Relaxed structures: amorphous Si50Na31Ti19 oxide

A learned potential made each cell by melting and quenching, and DFT then relaxed it at 0 K.

A cell of the glass, with its volume free (Na12O60Si19Ti8), relaxed in r2SCAN+rVV10:
99
Lattice="11.0035 0 0 0 11.0035 0 0 0 11.0035" pbc="T T T"
Ti 8.305 0.474 0.118
O 4.977 8.864 0.333
Si 1.479 6.324 0.592
O 6.513 4.472 0.783
O 6.61 10.865 0.866
Na 5.715 2.047 1.144
O 9.132 3.703 1.195
Na 7.744 6.937 1.201
O 2.211 7.565 1.399
Ti 10.816 3.661 1.45
O 9.277 0.095 1.632
Na 2.528 0.481 1.565
O 0.817 5.402 1.789
O 0.371 1.909 1.894
O 9.706 7.109 2.534
Na 5.47 9.368 2.481
Si 10.371 0.805 2.553
O 4.516 0.696 2.754
Na 7.043 4.543 2.99
Si 2.542 7.829 2.988
O 0.349 10.66 3.116
Ti 10.892 6.2 3.338
O 6.627 7.342 3.306
O 2.56 9.444 3.289
O 6.854 2.154 3.432
O 4.028 7.369 3.438
O 10.779 4.101 3.509
O 9.548 1.501 3.772
O 1.383 7.144 3.857
Ti 5.133 1.546 4.077
O 4.145 3.083 4.228
Si 5.393 6.926 4.214
Si 1.504 10.311 4.198
Na 1.81 3.089 4.346
Si 8.168 2.059 4.366
Na 8.511 7.652 4.434
O 5.415 5.32 4.532
O 2.171 0.639 4.782
O 8.503 3.581 4.866
Si 9.989 4.253 4.94
O 9.91 5.853 4.993
Si 4.302 4.341 5.3
O 0.839 9.374 5.335
O 7.736 1.083 5.583
O 2.924 5.031 5.562
O 4.809 0.659 5.676
O 5.464 7.66 5.728
O 10.89 3.571 6.082
O 9.75 8.2 6.333
O 9.941 10.83 6.351
Ti 3.184 0.915 6.47
Si 10.77 9.449 6.52
O 2.214 2.495 6.605
O 5.115 3.686 6.604
O 7.683 6.624 6.723
Si 8.502 0.377 6.821
Na 5.081 9.817 7.044
O 2.775 10.225 7.021
Na 2.092 6.346 7.144
Si 6.161 7.09 7.11
Si 0.902 3.132 7.266
O 7.553 10.178 7.309
Si 9.052 7.197 7.442
O 5.224 5.973 7.782
O 8.621 1.469 7.992
O 10.094 6.109 7.98
O 0.473 9.373 7.981
O 0.192 1.969 8.14
Si 5.212 4.37 8.096
O 6.189 8.238 8.237
O 3.93 1.197 8.261
O 1.249 4.368 8.277
Si 2.107 9.477 8.326
Na 6.273 1.622 8.621
O 2.722 8.058 8.564
O 8.598 8.157 8.652
Si 7.374 9.367 8.776
O 6.504 3.927 8.934
O 3.864 4.101 8.944
Si 9.809 2.049 8.991
O 9.388 3.595 9.224
O 6.035 10.352 9.304
O 2.208 10.602 9.539
Si 3.216 0.891 9.672
Ti 10.204 5.298 9.668
Ti 2.272 3.973 9.833
Na 4.209 7.247 10.006
O 8.33 10.006 10.001
Na 10.354 8.834 10.066
O 9.918 1.137 10.287
O 2.474 2.185 10.332
O 8.661 5.695 10.406
O 0.32 6.715 10.53
Ti 7.61 3.965 10.576
O 7.451 2.062 10.67
O 0.457 4.019 10.718
O 4.306 0.489 10.831
O 2.675 5.482 10.866
Si 5.473 10.277 10.851

A cell of the glass, with its volume free (Na12O60Si19Ti8), relaxed in r2SCAN+rVV10:
99
Lattice="11.2012 0 0 0 11.2012 0 0 0 11.2012" pbc="T T T"
Na 1.441 10.475 0.014
Si 7.809 0.576 0.136
O 4.139 4.745 0.19
Na 9.282 8.094 0.192
Na 10.143 2.993 0.266
O 11.188 6.947 0.304
O 4.842 8.802 0.347
O 6.741 10.624 0.575
Si 7.898 5.086 0.953
O 1.676 4.343 1.056
O 8.015 6.623 1.203
O 6.437 4.376 1.281
O 8.548 1.039 1.511
Na 5.31 2.121 1.634
Si 4.968 5.002 1.575
O 2.61 1.901 1.725
O 5.196 6.582 1.719
Si 4.753 8.11 1.825
O 8.877 4.237 1.993
Si 1.585 3.122 2.128
O 1.943 10.235 2.141
O 0.054 2.584 2.185
Na 0.667 6.3 2.283
O 3.285 8.093 2.447
O 4.653 0.064 2.608
O 4.308 4.156 2.772
O 5.797 8.907 2.799
Ti 2.759 0.548 3.003
Si 8.257 0.997 3.116
Na 7.345 7.264 3.21
Si 2.122 8.982 3.176
Si 5.732 10.416 3.443
O 7.549 2.431 3.452
Si 8.459 3.806 3.515
O 7.24 11.008 3.471
O 1.795 3.678 3.64
O 1.018 8.011 3.709
O 1.196 0.84 3.874
O 9.615 0.868 3.977
Ti 11.046 2.09 4.009
O 7.532 4.939 4.216
O 3.652 1.72 4.334
O 9.778 3.547 4.385
O 2.799 9.926 4.435
Ti 3.579 3.43 4.474
O 5.417 6.454 4.473
O 5.321 10.304 5.029
Si 6.158 5.177 5.111
O 5.241 3.879 5.34
O 7.435 8.24 5.282
Si 3.902 9.767 5.653
O 0.342 2.198 5.836
Na 1.775 7.399 5.844
Ti 5.977 7.628 5.969
O 4.064 8.225 6.015
Na 0.844 10.995 6.033
O 2.658 3.694 6.185
Na 8.892 6.552 6.408
O 6.606 5.852 6.537
Na 9.275 1.918 6.562
O 0.414 8.899 6.748
Na 7.927 10.165 6.655
Si 1.32 3.038 6.804
O 3.453 10.68 6.922
O 0.404 4.222 7.468
Na 4.585 4.045 7.555
O 10.05 11.08 7.561
O 7.468 1.106 7.697
O 6.249 8.384 7.718
O 1.702 1.929 7.966
O 9.113 4.875 8.127
O 8.866 8.318 8.128
Ti 10.758 8.838 8.216
O 4.808 1.769 8.295
Ti 4.096 0.159 8.518
O 6.711 3.851 8.623
Si 10.446 4.024 8.599
Si 7.402 7.968 8.74
Ti 6.592 2.005 8.822
O 9.981 2.491 8.769
O 0.143 7.166 8.847
Si 7.807 4.919 9.133
Ti 10.34 0.466 9.179
O 7.265 6.416 9.178
O 0.059 10.044 9.547
O 5.302 10.448 9.514
Si 1.873 1.822 9.591
O 2.855 0.521 9.792
O 2.578 3.214 10.027
O 10.993 4.73 9.96
O 2.076 5.861 10.156
Si 0.455 6.274 10.162
O 7.2 8.738 10.167
O 8.935 0.076 10.323
O 0.523 1.422 10.344
O 8.295 4.529 10.649
O 6.913 1.747 10.671
Si 5.976 9.626 10.743
Si 2.611 4.559 10.93

A cell of the glass, with its volume free (Na12O60Si20Ti7), relaxed in r2SCAN+rVV10:
99
Lattice="11.1302 0 0 0 11.1302 0 0 0 11.1302" pbc="T T T"
Si 2.145 3.105 0.101
Si 1.975 6.94 0.207
O 0.445 6.377 0.262
Ti 9.745 7.402 0.445
O 3.703 2.889 0.524
O 1.935 10.325 0.501
O 8.041 8.195 0.762
O 4.482 0.147 0.9
Na 7.949 3.98 0.923
Si 7.472 9.697 0.915
Si 1.501 0.62 1.144
O 8.755 10.706 1.081
Ti 10.853 4.678 1.192
O 5.991 2.388 1.253
O 1.476 3.974 1.315
O 10.6 8.854 1.358
O 9.398 6.027 1.464
O 2.453 7.45 1.66
O 0.023 0.384 1.778
Si 10.101 10.286 1.924
Ti 4.37 1.68 1.976
Na 3.504 4.909 2.082
O 2.435 1.309 2.251
O 6.655 9.789 2.32
Na 7.769 6.961 2.92
O 10.397 3.971 2.961
O 7.77 4.563 3.202
Ti 2.566 8.427 3.246
O 4.307 3.114 3.303
O 5.129 0.62 3.444
Na 6.722 2.611 3.499
O 9.791 10.249 3.537
Na 0.695 2.266 3.59
O 2.291 10.167 3.642
Si 6.372 10.755 3.591
O 7.689 0.601 3.927
Si 9.196 4.499 3.915
O 4.137 8.029 3.892
O 1.383 7.68 4.438
O 9.576 6.007 4.531
Si 9.086 0.093 4.626
O 6.532 7.093 4.787
Si 4.186 2.899 4.912
O 6.27 9.852 4.908
O 9.995 1.34 5.108
Na 6.693 4.898 5.222
Ti 2.814 11.021 5.198
O 3.093 1.75 5.32
O 9.02 3.673 5.311
O 3.395 4.307 5.343
Ti 5.421 8.268 5.297
O 5.602 2.782 5.64
O 9.96 8.173 5.901
Si 10.022 6.555 5.969
Si 1.58 7.322 5.983
O 3.888 10.002 6.045
O 8.645 10.398 5.963
O 3.103 6.783 6.189
Si 9.529 2.467 6.336
O 0.452 6.191 6.367
O 1.346 11.097 6.4
Na 6.507 0.665 6.496
Si 3.633 5.291 6.573
O 5.246 5.396 6.91
Si 9.319 9.284 6.896
O 1.472 8.533 7.064
O 8.266 1.974 7.176
O 10.782 2.905 7.229
O 5.542 7.988 7.197
O 9.135 6.083 7.26
Na 1.784 2.279 7.389
Si 0.952 10.017 7.517
Na 6.525 3.393 7.793
O 10.491 9.969 7.784
O 2.775 4.85 7.86
O 8.308 8.526 7.901
Si 5.554 6.61 8.026
Na 3.645 8.719 7.954
Na 0.269 4.724 8.469
Si 8.465 6.997 8.471
O 6.998 6.347 8.72
O 1.689 10.36 8.923
O 4.27 6.514 8.982
Na 9.222 2.348 9.326
Si 3.423 4.992 9.446
O 4.743 4.04 9.507
O 5.323 1.046 9.675
O 2.106 3.836 9.793
O 9.413 6.973 9.759
O 3.995 9.845 9.942
O 7.204 3.155 10.049
O 2.001 8.135 10.22
Si 2.393 9.702 10.236
Ti 5.62 2.714 10.548
Si 5.101 10.876 10.612
O 6.52 10.087 10.801
O 3.023 5.791 10.893
O 1.383 1.669 11.028
O 10.133 3.756 11.111

A cell of the glass, with its volume free (Na12O60Si19Ti8), relaxed in r2SCAN+rVV10:
99
Lattice="10.9773 0 0 0 10.9773 0 0 0 10.9773" pbc="T T T"
Ti 0.963 4.063 0.072
O 9.369 10.199 0.103
O 4.415 5.501 0.214
Na 3.8 2.364 0.416
Si 8.773 8.733 0.473
O 2.398 9.236 0.617
Si 6.127 9.644 0.656
O 6.027 0.239 1.014
O 10.551 3.298 0.977
O 0.629 5.818 0.96
Si 10.054 6.145 1.024
O 4.923 8.691 1.112
O 2.355 3.965 1.216
O 9.86 7.794 1.228
O 7.475 9.04 1.39
Ti 3.391 5.421 1.593
Na 0.119 0.825 1.658
Si 3.423 8.621 1.708
O 2.933 7.144 2.136
O 6.524 3.085 2.165
O 9.297 5.437 2.262
Ti 5.894 1.317 2.589
Na 0.71 8.193 2.634
O 4.232 1.554 2.72
Ti 9.965 3.545 2.835
O 4.375 4.655 2.924
O 9.438 1.923 3.053
O 6.721 5.669 3.091
O 3.443 9.409 3.13
Si 5.933 4.221 3.2
O 0.323 10.3 3.479
Na 8.91 10.64 3.723
O 0.574 3.831 3.797
O 6.683 0.635 4.122
Ti 8.243 5.883 4.065
O 9.464 7.399 4.314
O 8.873 4.271 4.352
Na 3.611 2.777 4.496
O 5.924 3.696 4.71
Si 3.662 9.262 4.722
Na 7.899 2.416 4.784
Si 0.903 10.62 4.913
O 1.03 7.627 4.998
O 2.311 5.327 5.087
O 0.981 1.259 5.234
Si 0.872 4.517 5.203
Na 5.096 5.868 5.213
O 3.579 7.673 5.267
O 5.036 9.801 5.278
O 2.395 10.071 5.363
Si 10.506 7.169 5.501
O 7.353 6.409 5.71
Si 2.272 6.84 5.733
O 10.72 5.564 5.762
Ti 5.915 0.391 5.941
O 4.648 1.498 6.121
O 10.88 10.118 6.117
O 0.983 3.498 6.454
Si 0.588 1.939 6.647
O 7.462 1.389 6.757
Na 6.001 3.315 6.992
O 10.271 7.805 6.966
O 10.023 1.808 7.085
Si 6.983 6.529 7.28
O 1.986 6.629 7.294
Na 3.356 10.942 7.354
Si 10.832 9.244 7.485
O 5.824 5.468 7.649
O 5.729 10.576 7.737
O 1.525 1.332 7.809
Si 8.547 1.966 7.816
O 6.464 8.016 7.757
Na 10.067 4.783 7.916
O 8.346 6.272 8.167
O 8.273 3.438 8.293
O 1.238 9.261 8.307
O 9.683 9.85 8.445
Si 5.667 9.187 8.532
O 3.465 5.05 8.751
Si 2.139 5.942 8.804
O 4.105 8.803 8.792
O 8.553 1.035 9.234
O 0.908 4.994 9.306
Si 1.594 1.138 9.438
Na 6.125 1.008 9.538
Ti 5.166 4.919 9.5
Si 9.676 10.914 9.645
O 2.773 0.076 9.666
O 5.467 3.218 9.696
Ti 2.52 9.018 9.688
Si 8.148 6.396 9.772
O 2.207 7.22 9.811
O 0.134 0.593 9.953
O 6.278 9.582 10.016
O 8.344 7.963 10.118
O 1.781 2.511 10.218
O 6.778 5.736 10.211
O 9.347 5.651 10.595
Na 7.774 3.58 10.667
